Relaxed structures from a DFT study of an ordered monolayer of the silanetriol C8H20O3Si (O-H* + R-Si(OH)3 → O-Si(OH)2R* + H2O, R = octyl) on α-quartz SiO2(0001) with 9.7 geminal silanols per nm²

They can include metastable forms, forms that only their symmetry keeps from distorting, and reference structures, such as a clean host or a free molecule. Many lattices were held, and may come from another functional. Learned potentials proposed many of the starting structures, and made any amorphous part.

A slab (8 C, 22 H, 14 O and 6 Si atoms), relaxed in rev-vdW-DF2 with the first 8 atoms held:
50
Lattice="-0.9199 4.7798 0 -4.5994 1.5933 0 0 0 42" pbc="T T F"
H -4.596 2.296 1.009
O -4.301 3.221 1
H -2.565 3.192 1.192
O -1.658 3.46 1.441
Si -0.493 2.562 2.098
O -4.122 5.293 2.697
O -0.869 1.538 3.291
Si -2.135 0.739 3.89
O -2.545 4.098 4.494
O -2.843 1.564 5.107
Si -2.886 3.071 5.713
O -4.358 3.358 6.334
O -1.807 3.267 6.914
Si -5.089 4.163 7.55
O -4.132 5.317 8.187
O -0.831 1.513 8.747
Si -2.978 5.413 9.337
O -2.349 3.943 9.723
H -2.949 3.269 10.121
O -2.626 1.351 10.702
H -1.707 4.198 11.312
O -4.116 3.916 11.919
H -4.75 3.203 12.148
O -1.217 4.46 12.137
Si -4.249 5.543 12.103
H -2.532 2.534 13.583
H -1.507 1.086 13.718
C -2.553 1.43 13.652
C -4.225 5.766 14.92
H -5.285 6.081 14.865
H -4.243 4.659 14.979
H -1.612 1.25 16.241
C -2.681 1.542 16.201
H -2.69 2.65 16.161
H -5.375 6.127 17.427
H -4.285 4.738 17.505
C -4.304 5.846 17.471
H -2.799 2.729 18.73
H -1.69 1.353 18.787
C -2.766 1.621 18.754
H -4.34 4.789 20.041
C -4.371 5.897 20.024
H -5.445 6.168 19.994
H -1.751 1.402 21.327
C -2.827 1.661 21.309
H -2.87 2.767 21.295
H -0.896 4.587 22.589
H -4.362 4.811 22.623
C -4.426 5.911 22.572
H -3.043 1.538 23.484

A slab (8 C, 22 H, 14 O and 6 Si atoms), relaxed in rev-vdW-DF2 with the first 8 atoms held:
50
Lattice="-0.9199 4.7798 0 -4.5994 1.5933 0 0 0 42" pbc="T T F"
H -4.596 2.296 1.009
O -4.301 3.221 1
H -2.565 3.192 1.192
O -1.658 3.46 1.441
Si -0.493 2.562 2.098
O -4.122 5.293 2.697
O -0.869 1.538 3.291
Si -2.135 0.739 3.89
O -2.545 4.102 4.503
O -2.846 1.566 5.105
Si -2.895 3.07 5.715
O -4.373 3.353 6.327
O -1.825 3.261 6.93
Si -5.093 4.163 7.546
O -4.126 5.32 8.16
O -0.833 1.531 8.761
Si -3.014 5.464 9.349
O -2.411 4.018 9.813
H -2.978 3.234 10.005
O -2.708 1.502 10.615
H -1.482 3.59 11.198
O -0.885 3.417 11.972
H -4.678 3.462 12.126
Si -3.402 1.399 12.152
O -3.943 2.892 12.458
H -2.565 4.83 13.146
C -2.27 0.88 13.514
H -1.592 1.722 13.728
H -4.672 4.489 14.626
C -3.861 5.21 14.826
H -2.399 3.682 15.198
H -3.407 1.296 15.334
C -2.825 4.551 15.738
H -1.061 0.474 15.885
H -4.198 3.407 16.967
C -3.336 4.09 17.101
H -1.878 2.515 17.318
H -3.718 4.956 17.674
C -2.244 3.382 17.9
H -1.375 4.063 17.996
H -3.528 2.225 19.208
C -2.664 2.912 19.291
H -1.19 1.343 19.451
H -3.018 3.777 19.885
C -1.532 2.214 20.042
H -0.665 2.898 20.097
H -2.762 1.052 21.424
C -1.918 1.763 21.449
H -1.078 1.266 21.96
H -2.228 2.622 22.069

A slab (8 C, 22 H, 14 O and 6 Si atoms), relaxed in rev-vdW-DF2 with the first 8 atoms held:
50
Lattice="-0.9199 4.7798 0 -4.5994 1.5933 0 0 0 42" pbc="T T F"
H -4.596 2.296 1.009
O -4.301 3.221 1
H -2.565 3.192 1.192
O -1.658 3.46 1.441
Si -0.493 2.562 2.098
O -4.122 5.293 2.697
O -0.869 1.538 3.291
Si -2.135 0.739 3.89
O -2.565 4.09 4.486
O -2.821 1.563 5.117
Si -2.835 3.069 5.727
O -4.274 3.312 6.437
O -1.683 3.309 6.846
Si -4.994 4.244 7.564
O -3.987 5.412 8.099
O -0.78 1.733 8.874
Si -1.976 0.703 9.307
O -2.279 3.999 9.547
H -1.827 3.85 10.422
O -2.69 1.151 10.705
H -4.282 3.26 10.682
O -4.23 3.063 11.649
Si -2.876 2.16 11.978
H -0.737 2.719 12.021
O -1.597 3.224 11.996
C -2.93 1.332 13.64
H -1.963 0.796 13.734
H -4.636 5.343 13.687
H -4.078 2.821 14.742
C -3.101 2.305 14.82
H -2.333 3.101 14.774
H -2.031 1.081 16.245
C -3.012 1.593 16.171
H -4.694 5.568 16.208
H -4.177 3.022 17.309
H -2.435 3.325 17.337
C -3.193 2.517 17.375
C -3.085 1.78 18.709
H -4.761 5.75 18.741
H -2.1 1.274 18.768
C -3.261 2.682 19.93
H -4.249 3.183 19.88
H -2.509 3.497 19.899
H -2.157 1.424 21.298
C -3.14 1.932 21.257
H -4.816 5.904 21.286
C -3.305 2.839 22.475
H -4.288 3.341 22.465
H -2.533 3.628 22.489
H -3.226 2.275 23.418

A slab (4 H, 12 O and 5 Si atoms), relaxed in rev-vdW-DF2 with the first 8 atoms held:
21
Lattice="-0.9199 4.7798 0 -4.5994 1.5933 0 0 0 42" pbc="T T F"
H -4.596 2.296 1.009
O -4.301 3.221 1
H -2.565 3.192 1.192
O -1.658 3.46 1.441
Si -0.493 2.562 2.098
O -4.122 5.293 2.697
O -0.869 1.538 3.291
Si -2.135 0.739 3.89
O -2.574 4.088 4.488
O -2.817 1.562 5.12
Si -2.856 3.068 5.727
O -4.321 3.277 6.405
O -1.72 3.324 6.867
Si -5.011 4.23 7.535
O -3.925 5.329 8.038
O -0.851 1.819 8.875
Si -2.111 0.905 9.361
O -2.286 4.435 10.097
H -2.691 3.545 10.279
H -4.022 1.616 10.367
O -3.054 1.819 10.363

A slab (16 C, 48 H, 40 O and 17 Si atoms), relaxed in rev-vdW-DF2 with the first 24 atoms held:
121
Lattice="-12.8783 0 0 0.9199 -4.7798 0 0 0 42" pbc="T T F"
O -7.061 -4.745 1
H -11.955 -4.077 1.009
O -11.66 -3.152 1
H -3.676 -2.483 1.009
O -3.381 -1.558 1
H -8.275 -0.89 1.009
H -5.324 -4.774 1.192
H -9.924 -3.181 1.192
H -1.645 -1.588 1.192
O -4.417 -4.506 1.441
O -9.017 -2.913 1.441
O -0.738 -1.32 1.441
Si -7.852 -3.812 2.098
Si 0.427 -2.218 2.098
Si -4.173 -0.625 2.098
O -2.282 -4.266 2.697
O -6.881 -2.673 2.697
O -11.481 -1.08 2.697
O 0.051 -3.242 3.291
O -4.549 -1.649 3.291
O -9.148 -0.056 3.291
Si -1.215 -4.04 3.89
Si -5.814 -2.447 3.89
Si -10.414 -0.854 3.89
O -5.309 -3.852 4.533
O -9.884 -2.28 4.469
O -1.675 -0.7 4.485
O -1.917 -3.226 5.118
O -6.524 -1.604 5.102
O -11.105 -0.039 5.111
Si -10.234 -3.302 5.687
Si -1.995 -1.717 5.715
Si -6.553 -0.112 5.751
O -11.748 -3.049 6.221
O -7.099 -4.606 6.401
O -3.45 -1.502 6.4
O -4.53 -4.716 6.941
O -9.183 -3.082 6.911
O -0.882 -1.465 6.878
Si -12.415 -2.183 7.423
Si -7.853 -3.753 7.571
Si -4.167 -0.672 7.613
O -11.364 -1.084 7.965
O -2.217 -4.349 8.228
O -6.898 -2.588 8.188
O 0.107 -3.152 8.672
O -8.273 -4.708 8.823
O -4.554 -1.661 8.851
Si -1.094 -4.002 9.347
Si -10.506 -0.747 9.313
Si -5.814 -2.523 9.42
O -5.23 -4.013 9.821
O -1.236 -0.475 10.043
H -10.332 -2.994 10.121
O -10.032 -2.03 10.181
H -1.566 -1.402 10.208
O -10.521 -4.544 10.259
H -5.904 -4.536 10.329
H -12.398 -0.038 10.299
O -1.742 -3.024 10.502
O -6.477 -1.847 10.757
H -4.013 -4.52 11.117
O -7.292 -4.1 11.667
H -9.261 -1.93 11.679
O -3.344 -4.644 11.839
Si -2.286 -3.38 12.058
Si -7.147 -2.533 12.136
H -3.544 -1.365 12.221
H -8.453 -0.115 12.212
O -8.611 -1.822 12.432
H -0.38 -4.751 12.678
O -2.953 -2.035 12.657
C -0.905 -3.913 13.169
H -0.176 -3.081 13.225
H -5.053 -2.602 13.316
C -6.07 -2.3 13.62
H -5.992 -1.227 13.878
H -6.773 -4.156 14.539
H -3.09 -0.277 14.527
C -1.328 -4.344 14.587
H -0.714 -1.069 14.716
C -6.474 -3.135 14.85
H -1.693 -3.468 15.155
H -4.435 -3.649 15.314
H -7.363 -2.696 15.338
C -1.096 -0.236 15.337
H 0.665 -4.303 15.441
C -5.322 -3.256 15.849
H -5.034 -2.247 16.206
H -2.326 -1.49 16.6
C -1.482 -0.779 16.712
H -6.886 -0.368 16.673
H 0.058 -2.296 16.777
C -5.619 -4.162 17.043
H -3.565 -4.76 17.331
H -0.94 -4.734 17.347
C -0.32 -1.478 17.42
H -12.357 -0.766 17.529
H -6.458 -3.746 17.634
C -4.4 -4.365 17.942
H -4.056 -3.382 18.322
H -1.515 -2.766 18.685
H -5.925 -1.503 18.74
C -0.683 -2.042 18.793
H -12.005 -3.541 18.865
C -5.563 -0.528 19.12
H -3.505 -1.14 19.321
H -1.07 -1.227 19.434
C 0.489 -2.722 19.501
H -11.559 -1.998 19.6
H -6.378 -0.128 19.756
C -4.311 -0.751 19.97
H -3.033 -4.555 20.348
H -0.693 -4.014 20.802
H -4.884 -2.69 20.788
C 0.116 -3.268 20.878
C -4.532 -1.706 21.141
H -11.905 -3.753 21.371
H -0.24 -2.461 21.539
H -3.606 -1.868 21.715
H -5.293 -1.313 21.836

A slab (16 C, 48 H, 40 O and 17 Si atoms), relaxed in rev-vdW-DF2 with the first 24 atoms held:
121
Lattice="-8.2789 -1.5933 0 5.5193 -6.3731 0 0 0 42" pbc="T T F"
H -2.756 -7.263 1.009
O -2.461 -6.338 1
H 0.924 -4.077 1.009
O 1.218 -3.152 1
H -3.676 -2.483 1.009
O -3.381 -1.558 1
H -0.725 -6.367 1.192
H -5.324 -4.774 1.192
H -1.645 -1.588 1.192
O 0.182 -6.099 1.441
O -4.417 -4.506 1.441
O -0.738 -1.32 1.441
Si 1.347 -6.998 2.098
Si -3.253 -5.405 2.098
Si 0.427 -2.218 2.098
O 2.318 -5.86 2.697
O -2.282 -4.266 2.697
O -6.881 -2.673 2.697
O -3.629 -6.429 3.291
O 0.051 -3.242 3.291
O -4.549 -1.649 3.291
Si 3.385 -5.634 3.89
Si -1.215 -4.04 3.89
Si -5.814 -2.447 3.89
O -0.72 -5.464 4.501
O -5.338 -3.882 4.489
O -1.617 -0.675 4.496
O 2.665 -4.816 5.105
O -1.905 -3.197 5.11
O -6.501 -1.636 5.118
Si -1.052 -6.503 5.711
Si 2.614 -3.311 5.715
Si -1.925 -1.692 5.732
O -2.556 -6.302 6.294
O 1.162 -3.063 6.395
O -3.386 -1.396 6.385
O 0.02 -6.289 6.919
O -4.554 -4.686 6.885
O -0.811 -1.47 6.903
Si -3.237 -5.414 7.476
Si 1.37 -6.927 7.556
Si 0.472 -2.191 7.594
O -2.174 -4.295 7.971
O 2.304 -5.73 8.155
O -6.752 -2.717 8.221
O -3.603 -6.336 8.769
O 0.029 -3.144 8.841
O -4.489 -1.541 8.806
Si 3.437 -5.639 9.332
Si -1.256 -4.029 9.287
Si -5.684 -2.451 9.431
O -1.44 -0.722 9.687
O -0.588 -5.365 9.942
H -1.976 -1.531 9.931
O -4.898 -3.772 10.007
H -1.045 -6.212 10.16
H -5.306 -4.613 10.322
H -3.119 -3.414 10.408
O -2.158 -3.169 10.369
O -6.416 -1.623 10.631
O 2.858 -4.895 10.679
H -0.593 -0.702 11.117
H 0.262 -5.031 11.382
O -3.239 -0.782 12.077
O -0.263 -0.683 12.057
Si 2.308 -5.5 12.164
Si -7.007 -1.708 12.207
O 0.735 -5.013 12.259
H -2.391 -1.222 12.293
O -1.589 -6.533 12.75
H -0.76 -6.005 12.843
H -5.782 -3.745 12.792
H -3.912 -6.347 13.247
C -5.977 -2.788 13.311
H -4.992 -2.296 13.419
C 3.331 -4.895 13.596
H 2.972 -3.904 13.923
H -0.312 -1.982 13.983
H 0.754 -3.357 14.174
H -1.962 -0.519 14.448
C 0.459 -2.405 14.649
H 1.129 -6.023 14.741
C -6.611 -3.061 14.696
C 3.294 -5.875 14.789
H -2.083 -3.283 15.184
H -6.9 -2.102 15.17
H -0.958 -4.62 15.414
H -5.842 -3.502 15.36
C 1.937 -5.91 15.492
H 4.075 -5.593 15.517
C -1.329 -3.691 15.888
H 1.756 -4.933 15.98
C -0.172 -2.698 16.009
H -3.609 -1.633 15.993
H -3.868 -4.677 16.295
C 1.798 -7.035 16.515
H -0.356 -6.918 16.496
H -2.697 -5.974 16.543
H -0.532 -1.757 16.471
H 0.592 -3.104 16.702
C -3.13 -5.074 17.02
C 0.455 -7.006 17.245
C -2.015 -4.044 17.208
H -2.893 -0.611 17.248
H -5.214 -2.772 17.492
H -2.426 -3.129 17.675
H 0.394 -6.092 17.866
H -1.266 -4.441 17.919
H -7.475 -1.762 17.958
H 3.65 -4.621 18.134
C -5.326 -1.863 18.113
C -3.837 -5.468 18.316
H -4.306 -4.594 18.795
C -6.713 -1.864 18.754
H -4.552 -1.935 18.902
H -3.128 -5.903 19.037
H 1.354 -2.432 18.954
H -1.299 -7.341 19.392
C 1.278 -1.526 19.576
H 0.266 -1.503 20.009
H -6.283 -3.224 20.406

A slab (16 C, 48 H, 40 O and 17 Si atoms), relaxed in rev-vdW-DF2 with the first 24 atoms held:
121
Lattice="-12.8783 0 0 0.9199 -4.7798 0 0 0 42" pbc="T T F"
O -7.061 -4.745 1
H -11.955 -4.077 1.009
O -11.66 -3.152 1
H -3.676 -2.483 1.009
O -3.381 -1.558 1
H -8.275 -0.89 1.009
H -5.324 -4.774 1.192
H -9.924 -3.181 1.192
H -1.645 -1.588 1.192
O -4.417 -4.506 1.441
O -9.017 -2.913 1.441
O -0.738 -1.32 1.441
Si -7.852 -3.812 2.098
Si 0.427 -2.218 2.098
Si -4.173 -0.625 2.098
O -2.282 -4.266 2.697
O -6.881 -2.673 2.697
O -11.481 -1.08 2.697
O 0.051 -3.242 3.291
O -4.549 -1.649 3.291
O -9.148 -0.056 3.291
Si -1.215 -4.04 3.89
Si -5.814 -2.447 3.89
Si -10.414 -0.854 3.89
O -5.297 -3.864 4.498
O -9.892 -2.273 4.49
O -1.661 -0.685 4.512
O -1.928 -3.216 5.106
O -6.525 -1.621 5.104
O -11.112 -0.03 5.11
Si -10.239 -3.299 5.706
Si -1.998 -1.717 5.727
Si -6.569 -0.114 5.711
O -7.13 -4.603 6.311
O -11.735 -3.034 6.282
O -3.467 -1.482 6.384
O -4.586 -4.708 6.93
O -9.181 -3.097 6.932
O -0.9 -1.501 6.915
Si -7.839 -3.796 7.536
Si -12.436 -2.2 7.492
Si -4.195 -0.632 7.576
O -2.279 -4.257 8.142
O -11.418 -1.109 8.099
O -6.865 -2.659 8.17
O 0.08 -3.235 8.702
O -9.132 -0.049 8.738
O -4.579 -1.584 8.844
Si -1.184 -4.064 9.328
Si -5.825 -2.465 9.419
Si -10.555 -0.538 9.367
H -11.409 -3.972 9.571
O -10.498 -4.045 9.948
O -1.394 -0.6 9.921
O -5.166 -3.859 9.973
H -5.744 -4.634 10.179
H -1.751 -1.494 10.159
H -10.279 -2.592 10.36
O -1.823 -3.119 10.512
O -10.322 -1.6 10.572
O -6.561 -1.643 10.647
H -3.957 -4.595 11.326
O -7.822 -3.744 11.513
H -9.325 -1.491 11.925
O -3.264 -4.728 12.015
H -7.675 -4.577 12.047
Si -7.252 -2.31 12.042
Si -2.181 -3.46 12.119
H -3.422 -1.459 12.385
O -8.519 -1.352 12.505
H -1.14 -0.046 12.577
O -2.801 -2.122 12.783
H -5.097 -2.858 12.951
C -0.707 -3.987 13.103
H 0.021 -3.152 13.096
C -5.999 -2.402 13.396
H -5.692 -1.378 13.68
H -6.766 -4.208 14.36
C -1.034 -4.401 14.551
C -6.375 -3.214 14.648
H -0.407 -1.121 14.609
H -2.799 -0.332 14.554
H -4.339 -3.849 14.959
H -1.364 -3.518 15.13
H -7.191 -2.712 15.2
C -0.768 -0.291 15.247
H -11.885 -4.354 15.323
C -5.157 -3.402 15.557
H -4.783 -2.408 15.875
H -1.955 -1.552 16.535
H -6.727 -0.477 16.462
C -1.114 -0.836 16.631
H 0.442 -2.34 16.674
C -5.408 -4.275 16.784
H -4.273 -0.136 16.949
C 0.06 -1.529 17.324
H -1.488 -0.014 17.272
H -6.193 -3.819 17.419
H -11.983 -0.811 17.435
C -4.137 -4.491 17.606
H -3.748 -3.51 17.942
H -5.638 -1.603 18.481
H -1.127 -2.832 18.579
C -0.299 -2.104 18.694
H -11.611 -3.593 18.755
C -5.24 -0.626 18.817
H -3.182 -1.259 18.897
H -0.692 -1.297 19.341
C -12.005 -2.785 19.4
H -11.18 -2.058 19.515
H -6.007 -0.201 19.493
C -3.939 -0.849 19.588
H -2.627 -4.651 19.924
H -4.487 -2.763 20.478
H -0.323 -4.089 20.676
C 0.494 -3.354 20.767
C -4.094 -1.781 20.789
H -11.533 -3.857 21.251
H -3.131 -1.951 21.297
H 0.145 -2.556 21.443
H -4.795 -1.363 21.529
